Relaxed structures: Pnma PbCl2(100) on Pmn21 Te2SO7(010)

1 cell of PbCl2(100) on 1 of Te2SO7(010), with [010] along [001]; the film is strained by +1.6% and −2.5% in the plane and +0.5% along its normal. The learned potential PET-MAD placed the film on the substrate, for up to three pairs of terminations. DFT then relaxed up to 6 Å on each side of the interface, with the rest of the substrate held and the rest of the film rigid, and the same atoms of each slab alone.

The interface (20 Cl, 42 O, 10 Pb, 6 S and 12 Te atoms), relaxed in r2SCAN+rVV10:
90
Lattice="4.5979 0 0 0 8.8242 0 0 0 56" pbc="T T F"
O 0.319 4.415 6.822
S 4.328 4.416 8.11
O 3.463 3.195 8.325
O 3.466 5.638 8.327
O 0.731 4.413 9.241
Te 2.303 2.673 10.094
Te 2.296 6.148 10.101
O 3.974 1.97 10.709
O 3.965 6.855 10.716
O 2.817 4.411 10.763
O 1.686 2.403 12.017
O 1.678 6.41 12.023
O 0.513 8.822 12.053
Te 4.594 1.777 12.623
Te 4.589 7.047 12.628
O 0.136 4.412 13.62
O 3.021 0 13.75
O 1.102 1.22 14.54
O 1.102 7.604 14.54
S 1.938 0 14.745
S 4.237 4.412 14.991
O 3.401 3.192 15.196
O 3.401 5.632 15.196
O 0.722 4.412 15.987
O 2.435 0 16.116
Te 2.282 2.643 17.094
Te 2.282 6.181 17.094
O 4.002 2.091 17.679
O 2.716 4.412 17.703
O 4.002 6.733 17.679
O 0.418 0 18.964
O 1.703 2.321 18.988
O 1.703 6.503 18.988
Te 4.58 1.769 19.573
Te 4.58 7.055 19.573
O 0.136 4.412 20.551
O 3.021 0 20.68
O 1.102 1.22 21.471
O 1.102 7.604 21.471
S 1.938 0 21.676
S 4.237 4.412 21.922
O 3.401 3.192 22.127
O 3.401 5.632 22.127
O 0.722 4.412 22.917
O 2.436 8.821 23.05
Te 2.271 6.19 24.016
Te 2.288 2.647 24.055
O 2.774 4.423 24.616
O 3.957 6.823 24.618
O 3.982 2.051 24.665
O 0.474 0.014 25.888
O 1.641 6.401 25.912
O 1.677 2.424 25.965
Te 4.573 7.088 26.524
Te 4.595 1.752 26.57
O 3.038 0.034 27.431
O 1.177 7.57 28.25
O 1.127 1.168 28.378
S 2.005 8.789 28.52
O 2.601 8.7 29.82
Cl 2.837 3.119 30.245
Cl 0.302 5.896 30.549
Pb 0.487 3.296 31.872
Pb 2.317 7.274 31.968
Cl 0.374 0.323 32.36
Cl 0.594 5.625 33.844
Cl 2.848 2.751 34.017
Cl 2.815 7.996 34.885
Pb 2.792 4.989 35.704
Pb 0.532 0.6 35.858
Cl 0.518 3.512 36.595
Cl 0.529 7.137 37.516
Cl 2.826 1.192 37.83
Cl 2.815 4.813 38.751
Pb 2.829 7.726 39.485
Pb 0.513 3.314 39.662
Cl 0.528 0.401 40.399
Cl 0.514 5.602 41.32
Cl 2.817 2.724 41.627
Cl 2.83 7.923 42.547
Pb 2.814 5.011 43.287
Pb 0.532 0.6 43.464
Cl 0.52 3.494 44.19
Cl 0.529 7.119 45.073
Cl 2.817 1.173 45.476
Cl 2.822 4.819 46.438
Pb 2.829 7.609 46.966
Pb 0.593 2.783 47.447
Cl 0.536 8.81 48.268
Cl 2.846 2.694 49.087

The strained slab of Pnma PbCl2(100) alone (20 Cl and 10 Pb atoms), relaxed in r2SCAN+rVV10:
30
Lattice="4.5979 0 0 0 8.8242 0 0 0 33.6" pbc="T T F"
Cl 0.546 7.116 7.35
Cl 2.821 4.447 8.168
Pb 2.91 7.201 8.968
Pb 0.513 3.247 9.487
Cl 0.5 0.432 9.975
Cl 0.481 5.631 10.948
Cl 2.799 2.754 11.347
Cl 2.801 7.927 12.177
Pb 2.799 5.072 13
Pb 0.507 0.592 13.078
Cl 0.493 3.503 13.814
Cl 0.504 7.129 14.735
Cl 2.801 1.183 15.05
Cl 2.79 4.804 15.97
Pb 2.805 7.718 16.704
Pb 0.489 3.305 16.881
Cl 0.504 0.392 17.618
Cl 0.49 5.594 18.539
Cl 2.792 2.716 18.847
Cl 2.805 7.915 19.767
Pb 2.789 5.002 20.506
Pb 0.507 0.592 20.683
Cl 0.495 3.485 21.41
Cl 0.505 7.11 22.292
Cl 2.793 1.164 22.696
Cl 2.798 4.81 23.657
Pb 2.804 7.6 24.186
Pb 0.569 2.774 24.666
Cl 0.512 8.802 25.488
Cl 2.822 2.685 26.306
